Relaxed point defects in Mg3Hf4N8 (R-3m)

Each is one defect in a periodic cell, named by the atoms that it adds and removes. Nearby atoms may have rearranged, and its site needn't be the most stable one. Unless it was free, the lattice is the bulk crystal's, which may come from another functional.

One N vacancy (Hf24Mg18N47, net moment 1.3 μB), relaxed in r2SCAN:
89
Lattice="-3.1925 -1.8432 10.2038 6.3849 -7.3727 -20.4076 12.7698 7.3727 -10.2038" pbc="T T T"
Hf 15.953 -0.01 -22.947
N 14.314 -0.903 -21.796
N 15.958 1.845 -21.727
Mg 12.766 -1.851 -20.426
Mg 14.342 0.929 -20.422
N 9.561 -5.523 -19.056
N 11.246 -2.778 -19.058
N 12.787 -0.002 -19.059
N 14.425 2.73 -19.015
Hf 9.733 -3.584 -18.052
Hf 14.406 -0.927 -17.877
Hf 11.229 -0.876 -17.818
N 11.186 -4.561 -16.732
N 9.589 -1.888 -16.656
N 12.803 -1.902 -16.694
N 14.472 0.931 -16.683
Mg 11.139 -2.796 -15.321
Mg 9.6 0.027 -15.297
Mg 6.141 -5.621 -15.228
Mg 7.938 -2.518 -15.229
N 6.383 -3.688 -13.995
N 4.798 -6.49 -13.887
N 7.912 -6.47 -13.949
N 9.558 -3.622 -13.947
N 8.018 -0.917 -13.896
N 11.127 -0.944 -13.912
N 12.776 1.887 -13.901
Hf 7.976 -4.608 -12.818
Hf 12.769 3.688 -12.755
Hf 4.777 -4.603 -12.703
Hf 6.374 -1.838 -12.707
Hf 9.577 -1.843 -12.748
Hf 11.171 0.924 -12.748
N 6.393 -5.582 -11.597
N 8.026 -2.746 -11.598
N 9.579 -0.044 -11.592
N 11.209 2.797 -11.599
N 12.762 5.481 -11.592
Mg 4.782 -6.46 -10.194
Mg 7.995 -0.926 -10.194
Mg 12.739 1.862 -10.209
Mg 11.183 4.611 -10.205
N 3.243 -7.322 -8.779
N 4.767 -4.681 -8.778
N 6.405 -1.806 -8.799
N 7.957 0.893 -8.8
N 9.589 3.721 -8.804
N 11.151 6.411 -8.802
Hf 3.099 -5.478 -7.736
Hf 4.811 -2.802 -7.666
Hf 6.403 -0.037 -7.642
Hf 9.564 0.008 -7.623
Hf 7.948 2.783 -7.623
Hf 11.157 2.771 -7.622
Hf 9.616 5.531 -7.646
N 3.235 -3.788 -6.479
N 4.854 -0.925 -6.487
N 7.969 -0.904 -6.482
N 6.35 1.808 -6.527
N 11.148 4.608 -6.481
N 9.576 1.843 -6.422
Mg 1.625 -4.626 -5.087
Mg 7.995 0.92 -5.09
Mg 4.793 0.966 -5.12
Mg 9.582 3.678 -5.085
Mg 11.152 6.417 -5.086
N 6.391 0.005 -3.776
N 9.574 5.522 -3.766
N 1.56 -2.79 -3.696
N 3.184 0.051 -3.708
N 8.024 2.742 -3.72
Hf 4.795 -0.916 -2.564
Hf 6.393 1.851 -2.579
Hf 7.975 4.602 -2.559
Hf 1.591 -0.921 -2.535
Hf 3.191 1.84 -2.54
N 1.556 -4.585 -1.376
N 4.755 0.949 -1.392
N 6.383 3.682 -1.356
N 3.2 -1.845 -1.324
Mg 4.854 2.728 -0.053
Mg 1.592 -2.769 0.009
Mg 3.273 -0.03 -0.034
N 0.009 -3.703 1.351
N 1.641 -0.982 1.358
Hf 1.583 0.732 2.36
Hf -0.015 -1.917 2.597
N 0.04 0.011 3.753
N -1.554 -0.904 8.824
